Relaxed structures from a DFT study of C on Si's site next to interstitial Cl in Si (Fd-3m)

They can include metastable forms, forms that only their symmetry keeps from distorting, and reference structures, such as a clean host or a free molecule. Many lattices were held, and may come from another functional. Learned potentials proposed many of the starting structures, and made any amorphous part.

A supercell with the defect (1 C, 1 Cl and 63 Si atoms, charge -1), relaxed in r2SCAN:
65
Lattice="10.8884 0 0 0 0 10.8885 0 -10.8885 0" pbc="T T T"
Si 0.718 -4.655 0.533
Si 3.303 -2.067 0.54
Si 3.38 -7.501 0.645
Si 6.142 -4.733 0.648
Si 6.072 -10.188 0.7
Si 8.832 -7.423 0.695
Si 0.629 -10.048 0.825
Si 8.647 -1.987 0.879
Si 2.024 -6.087 1.961
Si 4.731 -3.374 1.966
Si 10.219 -3.361 1.99
Si 2.009 -0.69 1.99
Si 4.719 -8.833 2.052
Si 10.166 -8.731 2.148
Si 7.474 -6.072 2.053
Si 7.342 -0.629 2.187
Si 3.435 -4.791 3.326
Si 3.383 -10.249 3.391
Si 0.706 -7.451 3.443
Si 6.131 -7.49 3.395
Si 8.88 -4.734 3.384
Si 0.687 -2.05 3.387
Si 8.827 -10.187 3.456
Si 6.071 -2.067 3.459
Si 4.779 -6.137 4.75
Si 10.208 -6.122 4.75
Si 2.09 -3.442 4.681
Si 2.026 -8.928 4.796
Si 7.473 -8.833 4.808
Si 7.565 -3.376 4.796
Si 4.756 -0.698 4.774
Si 10.216 -0.687 4.765
Si 0.767 -4.837 6.033
Si 6.138 -10.249 6.147
Si 3.434 -7.567 6.096
Si 8.881 -7.502 6.146
Si 6.203 -4.792 6.093
Si 3.465 -2.13 6.062
Si 0.704 -10.362 6.229
Si 8.989 -2.067 6.222
Si 2.101 -6.182 7.425
Si 4.845 -3.444 7.436
Si 4.734 -8.928 7.504
Si 10.236 -8.889 7.511
Si 7.568 -6.089 7.504
Si 10.617 -3.384 7.471
Si 2.029 -1.079 7.498
Si 7.538 -0.693 7.518
C 1.426 -2.782 8.102
Si 3.299 -10.362 8.824
Si 0.699 -7.483 8.827
Si 6.086 -7.452 8.824
Si 3.493 -4.839 8.76
Si 8.996 -4.657 8.81
Si 6.14 -2.053 8.84
Si 8.705 -10.052 8.898
Cl 10.813 -1.541 9.613
Si 2.058 -3.385 9.799
Si 2.014 -8.888 10.177
Si 4.779 -6.123 10.207
Si 10.225 -6.107 10.193
Si 7.538 -3.363 10.196
Si 4.763 -0.689 10.201
Si 7.382 -8.734 10.25
Si 9.709 -0.216 10.709

A supercell with the defect (1 C, 1 Cl and 63 Si atoms, charge -1), relaxed in HSE06:
65
Lattice="10.8884 0 0 0 0 10.8885 0 -10.8885 0" pbc="T T T"
Si 0.718 -4.653 0.532
Si 3.302 -2.066 0.538
Si 3.381 -7.499 0.645
Si 6.142 -4.735 0.647
Si 6.074 -10.188 0.701
Si 8.834 -7.424 0.694
Si 0.63 -10.051 0.822
Si 8.647 -1.988 0.88
Si 2.024 -6.086 1.96
Si 4.731 -3.376 1.964
Si 10.22 -3.361 1.99
Si 2.011 -0.69 1.991
Si 4.72 -8.832 2.053
Si 10.167 -8.732 2.145
Si 7.475 -6.073 2.052
Si 7.342 -0.63 2.187
Si 3.433 -4.791 3.328
Si 3.385 -10.249 3.392
Si 0.707 -7.452 3.442
Si 6.131 -7.489 3.396
Si 8.881 -4.736 3.384
Si 0.688 -2.05 3.389
Si 8.828 -10.187 3.454
Si 6.069 -2.068 3.46
Si 10.211 -6.123 4.749
Si 2.09 -3.442 4.685
Si 2.026 -8.928 4.796
Si 7.473 -8.833 4.807
Si 4.779 -6.136 4.75
Si 7.566 -3.377 4.796
Si 4.754 -0.7 4.775
Si 10.216 -0.686 4.764
Si 0.764 -4.834 6.037
Si 6.137 -10.25 6.145
Si 3.433 -7.565 6.097
Si 8.881 -7.5 6.145
Si 6.201 -4.79 6.095
Si 3.459 -2.128 6.067
Si 0.703 -10.361 6.23
Si 8.991 -2.065 6.224
Si 2.101 -6.179 7.425
Si 4.841 -3.442 7.438
Si 4.734 -8.928 7.504
Si 10.236 -8.887 7.51
Si 7.569 -6.087 7.504
Si 10.62 -3.379 7.476
Si 2.024 -1.08 7.504
Si 7.537 -0.693 7.517
C 1.435 -2.788 8.093
Si 3.298 -10.362 8.825
Si 0.699 -7.482 8.827
Si 6.089 -7.453 8.823
Si 3.49 -4.836 8.762
Si 8.997 -4.655 8.81
Si 6.138 -2.052 8.84
Si 8.707 -10.055 8.897
Cl 10.808 -1.555 9.614
Si 2.052 -3.38 9.796
Si 2.016 -8.886 10.178
Si 4.779 -6.124 10.205
Si 10.225 -6.106 10.192
Si 7.538 -3.363 10.195
Si 4.763 -0.687 10.201
Si 7.385 -8.735 10.25
Si 9.712 -0.224 10.705

A supercell with the defect (1 C, 1 Cl and 63 Si atoms, charge -1), relaxed in PBEsol:
65
Lattice="10.8884 0 0 0 0 10.8885 0 -10.8885 0" pbc="T T T"
Si 0.723 -4.649 0.531
Si 3.302 -2.069 0.54
Si 3.382 -7.5 0.647
Si 6.146 -4.73 0.647
Si 6.076 -10.188 0.699
Si 8.836 -7.424 0.692
Si 0.643 -10.051 0.812
Si 8.634 -1.99 0.893
Si 2.022 -6.084 1.959
Si 4.732 -3.372 1.962
Si 10.222 -3.359 1.986
Si 2.014 -0.691 1.989
Si 4.721 -8.832 2.053
Si 10.169 -8.736 2.14
Si 7.474 -6.072 2.052
Si 7.329 -0.625 2.199
Si 3.437 -4.79 3.324
Si 3.386 -10.251 3.389
Si 0.71 -7.452 3.443
Si 6.133 -7.49 3.394
Si 8.879 -4.73 3.379
Si 0.687 -2.049 3.386
Si 8.829 -10.187 3.452
Si 6.061 -2.074 3.468
Si 4.779 -6.135 4.75
Si 10.202 -6.12 4.745
Si 2.089 -3.439 4.679
Si 2.027 -8.93 4.794
Si 7.474 -8.833 4.806
Si 7.567 -3.373 4.795
Si 4.747 -0.701 4.782
Si 10.216 -0.686 4.763
Si 0.765 -4.834 6.03
Si 6.14 -10.252 6.145
Si 3.436 -7.567 6.094
Si 8.88 -7.501 6.146
Si 6.205 -4.791 6.092
Si 3.452 -2.131 6.076
Si 0.706 -10.36 6.23
Si 8.989 -2.069 6.222
Si 2.103 -6.176 7.421
Si 4.847 -3.44 7.439
Si 4.736 -8.931 7.503
Si 10.244 -8.883 7.505
Si 7.571 -6.085 7.507
Si 10.611 -3.373 7.471
Si 2.017 -1.062 7.511
Si 7.54 -0.694 7.515
C 1.426 -2.775 8.102
Si 3.299 -10.361 8.822
Si 0.702 -7.475 8.824
Si 6.088 -7.455 8.82
Si 3.494 -4.836 8.76
Si 8.998 -4.649 8.804
Si 6.14 -2.051 8.842
Si 8.717 -10.055 8.886
Cl 10.778 -1.633 9.649
Si 2.056 -3.374 9.805
Si 2.022 -8.882 10.169
Si 7.39 -8.739 10.249
Si 4.782 -6.122 10.21
Si 10.226 -6.102 10.19
Si 7.542 -3.361 10.194
Si 4.765 -0.688 10.202
Si 9.7 -0.215 10.719

A supercell with the defect (1 C, 1 Cl and 63 Si atoms, charge -1), relaxed in RPBE:
65
Lattice="10.8884 0 0 0 0 10.8885 0 -10.8885 0" pbc="T T T"
Si 0.723 -4.653 0.534
Si 3.303 -2.07 0.544
Si 3.38 -7.502 0.646
Si 6.144 -4.732 0.649
Si 6.075 -10.189 0.699
Si 8.836 -7.424 0.693
Si 0.639 -10.048 0.821
Si 8.643 -1.998 0.884
Si 2.023 -6.088 1.96
Si 4.732 -3.373 1.965
Si 10.223 -3.365 1.99
Si 2.014 -0.691 1.992
Si 4.721 -8.833 2.053
Si 10.168 -8.732 2.146
Si 7.474 -6.073 2.052
Si 7.339 -0.63 2.19
Si 3.436 -4.792 3.325
Si 3.385 -10.248 3.391
Si 6.132 -7.49 3.394
Si 0.71 -7.45 3.445
Si 8.879 -4.734 3.382
Si 0.687 -2.05 3.388
Si 8.83 -10.188 3.452
Si 6.066 -2.072 3.464
Si 10.203 -6.122 4.749
Si 2.09 -3.441 4.68
Si 2.025 -8.928 4.795
Si 7.473 -8.834 4.806
Si 4.778 -6.137 4.751
Si 7.565 -3.374 4.796
Si 4.753 -0.696 4.777
Si 10.216 -0.687 4.765
Si 0.764 -4.835 6.033
Si 6.139 -10.249 6.146
Si 3.434 -7.566 6.096
Si 8.88 -7.504 6.146
Si 6.204 -4.792 6.092
Si 3.461 -2.13 6.067
Si 0.708 -10.359 6.229
Si 8.985 -2.069 6.222
Si 2.101 -6.178 7.424
Si 4.845 -3.443 7.438
Si 4.734 -8.928 7.505
Si 10.241 -8.887 7.508
Si 7.568 -6.089 7.505
Si 10.605 -3.378 7.471
Si 2.025 -1.065 7.503
Si 7.537 -0.694 7.515
C 1.435 -2.789 8.092
Si 3.299 -10.359 8.821
Si 0.699 -7.478 8.825
Si 6.085 -7.451 8.821
Si 3.493 -4.837 8.762
Si 8.994 -4.654 8.804
Si 6.138 -2.051 8.841
Si 8.707 -10.052 8.89
Cl 10.807 -1.567 9.617
Si 2.056 -3.379 9.811
Si 2.017 -8.886 10.173
Si 7.384 -8.735 10.25
Si 4.778 -6.122 10.212
Si 10.225 -6.104 10.191
Si 7.538 -3.366 10.192
Si 4.762 -0.689 10.202
Si 9.696 -0.208 10.722
